Relaxed structures: I41/a BaWO4(101) on Pnma GeS(100)

2 cells of BaWO4(101) on 5 of GeS(100), with [010] along [011]; the film is strained by +1.5% and +1.4% in the plane and −1.0% along its normal. The learned potential PET-MAD placed the film on the substrate, for up to three pairs of terminations. DFT then relaxed up to 6 Å on each side of the interface, with the rest of the substrate held and the rest of the film rigid, and the same atoms of each slab alone.

The interface (16 Ba, 50 Ge, 64 O, 50 S and 16 W atoms), relaxed in r2SCAN+rVV10:
196
Lattice="3.6021 4.4093 0 -10.8062 8.8186 0 0 0 60.48" pbc="T T F"
Ge -0.901 2.646 7.516
Ge -8.105 7.055 7.516
Ge -4.503 7.055 7.516
Ge -0.901 7.055 7.516
Ge -8.105 11.464 7.516
S -2.699 4.247 7.827
S 0.903 4.247 7.827
S -9.903 8.656 7.827
S -6.301 8.656 7.827
S -2.699 8.656 7.827
S -0.897 2.056 9.858
S -4.499 6.465 9.858
S -0.897 6.465 9.858
S -8.101 10.875 9.858
S -4.499 10.875 9.858
Ge -2.698 4.867 10.159
Ge 0.904 4.867 10.159
Ge -9.902 9.276 10.159
Ge -6.3 9.276 10.159
Ge -2.698 9.276 10.159
Ge -4.503 3.83 12.881
Ge -0.9 3.83 12.881
Ge 2.702 3.83 12.881
Ge -8.105 8.239 12.881
Ge -4.503 8.239 12.881
S -2.702 2.235 13.176
S 0.901 2.235 13.176
S -6.304 6.644 13.176
S -2.702 6.644 13.176
S -6.304 11.054 13.176
S -4.503 4.44 15.246
S -0.9 4.44 15.246
S 2.702 4.44 15.246
S -8.105 8.849 15.246
S -4.503 8.849 15.246
Ge 0.9 1.626 15.541
Ge -6.304 6.035 15.541
Ge -2.702 6.035 15.541
Ge 0.9 6.035 15.541
Ge -6.304 10.444 15.541
Ge -0.9 2.784 18.14
Ge -8.105 7.193 18.14
Ge -4.503 7.193 18.14
Ge -0.901 7.193 18.14
Ge -8.105 11.602 18.14
S -2.702 4.379 18.436
S 0.901 4.379 18.436
S -9.906 8.788 18.436
S -6.304 8.788 18.436
S -2.702 8.788 18.436
S -0.9 2.174 20.505
S -4.503 6.584 20.505
S -0.9 6.584 20.505
S -8.105 10.993 20.505
S -4.503 10.993 20.505
Ge -2.702 4.988 20.801
Ge 0.9 4.988 20.801
Ge -9.906 9.398 20.801
Ge -6.304 9.398 20.801
Ge -2.702 9.398 20.801
Ge -4.503 3.83 23.399
Ge -0.9 3.83 23.399
Ge 2.702 3.83 23.399
Ge -8.105 8.239 23.399
Ge -4.503 8.239 23.399
S -2.702 2.235 23.695
S 0.901 2.235 23.695
S -6.304 6.644 23.695
S -2.702 6.644 23.695
S -6.304 11.054 23.695
S -4.503 4.44 25.765
S -0.9 4.44 25.765
S 2.702 4.44 25.765
S -8.105 8.849 25.765
S -4.503 8.849 25.765
Ge 0.9 1.626 26.06
Ge -6.304 6.035 26.06
Ge -2.702 6.035 26.06
Ge 0.9 6.035 26.06
Ge -6.304 10.444 26.06
Ge -4.455 7.15 28.691
Ge -8.151 11.52 28.732
Ge -0.897 2.659 28.841
Ge -8.11 7.074 28.753
Ge -0.876 7.143 28.825
S -9.926 8.677 29.041
S -6.308 8.696 28.965
S -2.669 4.305 29.103
S 0.876 4.265 29.123
S -2.658 8.764 29.064
S -4.472 6.611 31.034
S -8.107 10.82 31.07
S -4.511 10.895 31.116
S -0.904 2.027 31.187
S -0.888 6.51 31.188
Ge -6.249 9.182 31.331
Ge -2.704 4.991 31.399
Ge -9.946 9.225 31.374
Ge -2.659 9.433 31.396
Ge 0.911 4.83 31.555
O 2.242 4.328 34.1
O -5.106 6.43 34.175
Ba -4.48 3.789 34.291
Ba -8.015 10.505 34.344
O -2.151 2.654 34.428
O -5.729 9.252 34.388
O -1.264 5.631 34.954
O -8.445 7.898 34.983
W -1.308 1.312 35.209
W -4.974 7.867 35.206
O 0.414 1.755 35.473
O -3.236 8.232 35.475
O -3.636 5.086 36.422
O -7.215 11.787 36.438
W -1.876 5.364 36.589
W -9.051 7.618 36.614
O 1.521 5.356 36.783
O -5.75 7.581 36.797
O -1.167 3.915 37.358
O -4.77 10.556 37.367
O -1.471 6.816 37.557
O -8.647 9.067 37.586
Ba -5.938 5.029 37.833
Ba 1.282 2.845 37.861
Ba -2.738 2.46 39.097
Ba -6.34 9.074 39.097
O -3.555 5.111 39.305
O -7.157 11.725 39.305
O -0.25 1.319 39.577
O -3.852 7.933 39.577
O 0.688 4.262 40.048
O -6.516 6.467 40.048
W -3.173 6.492 40.367
W -10.377 8.697 40.367
O -1.422 6.78 40.611
O -8.626 8.984 40.611
O -1.813 3.652 41.393
O -5.415 10.266 41.393
W -0.063 3.944 41.639
W -7.267 6.149 41.639
O -3.917 6.174 41.96
O -7.519 12.788 41.96
O 0.62 2.509 42.435
O -2.982 9.123 42.435
O 0.312 5.327 42.7
O -6.892 7.532 42.7
Ba -4.098 3.564 42.907
Ba -7.7 10.178 42.907
Ba -0.941 0.994 44.166
Ba -4.543 7.608 44.166
O -1.758 3.645 44.373
O -5.36 10.259 44.373
O -2.055 6.466 44.646
O -9.26 8.671 44.646
O -4.719 5 45.117
O -8.321 11.614 45.117
W -1.376 5.026 45.435
W -8.581 7.231 45.435
O 0.375 5.314 45.68
O -6.829 7.518 45.68
O -0.016 2.186 46.462
O -3.618 8.8 46.462
W 1.734 2.478 46.707
W -5.47 4.683 46.707
O -2.121 4.707 47.029
O -5.723 11.321 47.029
O -1.185 7.657 47.503
O -8.389 9.862 47.503
O 2.109 3.861 47.769
O -5.096 6.066 47.769
Ba -2.301 2.098 47.976
Ba -5.903 8.712 47.976
Ba -2.712 6.129 49.241
Ba -9.916 8.334 49.241
O 0.048 2.145 49.479
O -3.554 8.759 49.479
O -0.285 5.029 49.716
O -7.489 7.234 49.716
O -2.958 3.596 50.285
O -6.56 10.21 50.285
W 0.435 3.582 50.472
W -6.769 5.786 50.472
O 2.19 3.897 50.652
O -5.014 6.102 50.652
O -1.844 7.243 51.634
O -9.048 9.448 51.634
W -3.71 3.254 51.878
W -7.312 9.868 51.878
O -0.152 3.256 52.102
O -3.754 9.87 52.102
O 0.721 6.308 52.66
O -6.483 8.513 52.66
Ba -0.6 0.678 52.802
Ba -4.202 7.292 52.802
O -3.652 4.675 52.932
O -7.254 11.289 52.932

The strained slab of I41/a BaWO4(101) alone (16 Ba, 64 O and 16 W atoms), relaxed in r2SCAN+rVV10:
96
Lattice="3.6021 4.4093 0 -10.8062 8.8186 0 0 0 32" pbc="T T F"
O 2.215 4.299 6.613
O -4.99 6.503 6.613
Ba -4.439 3.883 6.752
Ba -8.041 10.497 6.752
O -2.157 2.665 6.892
O -5.759 9.279 6.892
O -1.271 5.715 7.44
O -8.475 7.92 7.44
W -1.325 1.308 7.673
W -4.928 7.922 7.673
O 0.408 1.731 7.92
O -3.194 8.344 7.92
O -3.63 5.091 8.886
O -7.232 11.705 8.885
W -1.873 5.398 9.067
W -9.077 7.602 9.067
O 1.522 5.375 9.262
O -5.682 7.58 9.263
O -1.153 3.944 9.814
O -4.755 10.558 9.814
O -1.493 6.835 10.062
O -8.697 9.04 10.062
Ba 1.274 2.844 10.307
Ba -5.93 5.049 10.307
Ba -2.737 2.467 11.56
Ba -6.339 9.081 11.56
O -3.554 5.118 11.768
O -7.157 11.732 11.768
O -0.25 1.326 12.04
O -3.852 7.94 12.04
O 0.689 4.269 12.512
O -6.515 6.474 12.512
W -3.173 6.499 12.83
W -10.377 8.704 12.83
O -1.421 6.787 13.075
O -8.626 8.992 13.075
O -1.812 3.659 13.857
O -5.414 10.273 13.857
W -0.062 3.951 14.102
W -7.266 6.156 14.102
O -3.917 6.181 14.424
O -7.519 12.795 14.424
O 0.621 2.517 14.898
O -2.981 9.13 14.898
O 0.312 5.335 15.164
O -6.892 7.539 15.164
Ba -4.097 3.571 15.37
Ba -7.699 10.185 15.37
Ba -0.941 1.001 16.629
Ba -4.543 7.615 16.629
O -1.758 3.652 16.837
O -5.36 10.266 16.837
O -2.055 6.473 17.109
O -9.259 8.678 17.109
O -4.719 5.008 17.58
O -8.321 11.622 17.58
W -1.376 5.033 17.899
W -8.58 7.238 17.899
O 0.375 5.321 18.143
O -6.829 7.525 18.143
O -0.015 2.193 18.925
O -3.618 8.807 18.925
W 1.735 2.485 19.171
W -5.469 4.69 19.171
O -2.12 4.715 19.492
O -5.722 11.329 19.492
O -1.185 7.664 19.967
O -8.389 9.869 19.967
O 2.109 3.868 20.232
O -5.095 6.073 20.232
Ba -2.3 2.105 20.439
Ba -5.903 8.719 20.439
Ba -2.712 6.136 21.704
Ba -9.916 8.341 21.704
O 0.048 2.152 21.943
O -3.554 8.766 21.943
O -0.284 5.037 22.179
O -7.489 7.241 22.179
O -2.957 3.603 22.748
O -6.559 10.217 22.748
W 0.435 3.589 22.936
W -6.769 5.793 22.936
O 2.191 3.904 23.115
O -5.013 6.109 23.115
O -1.843 7.25 24.097
O -9.047 9.455 24.097
W -3.71 3.261 24.341
W -7.312 9.875 24.341
O -0.152 3.263 24.565
O -3.754 9.877 24.565
O 0.721 6.315 25.124
O -6.483 8.52 25.124
Ba -0.599 0.685 25.266
Ba -4.201 7.299 25.266
O -3.651 4.682 25.396
O -7.254 11.296 25.396
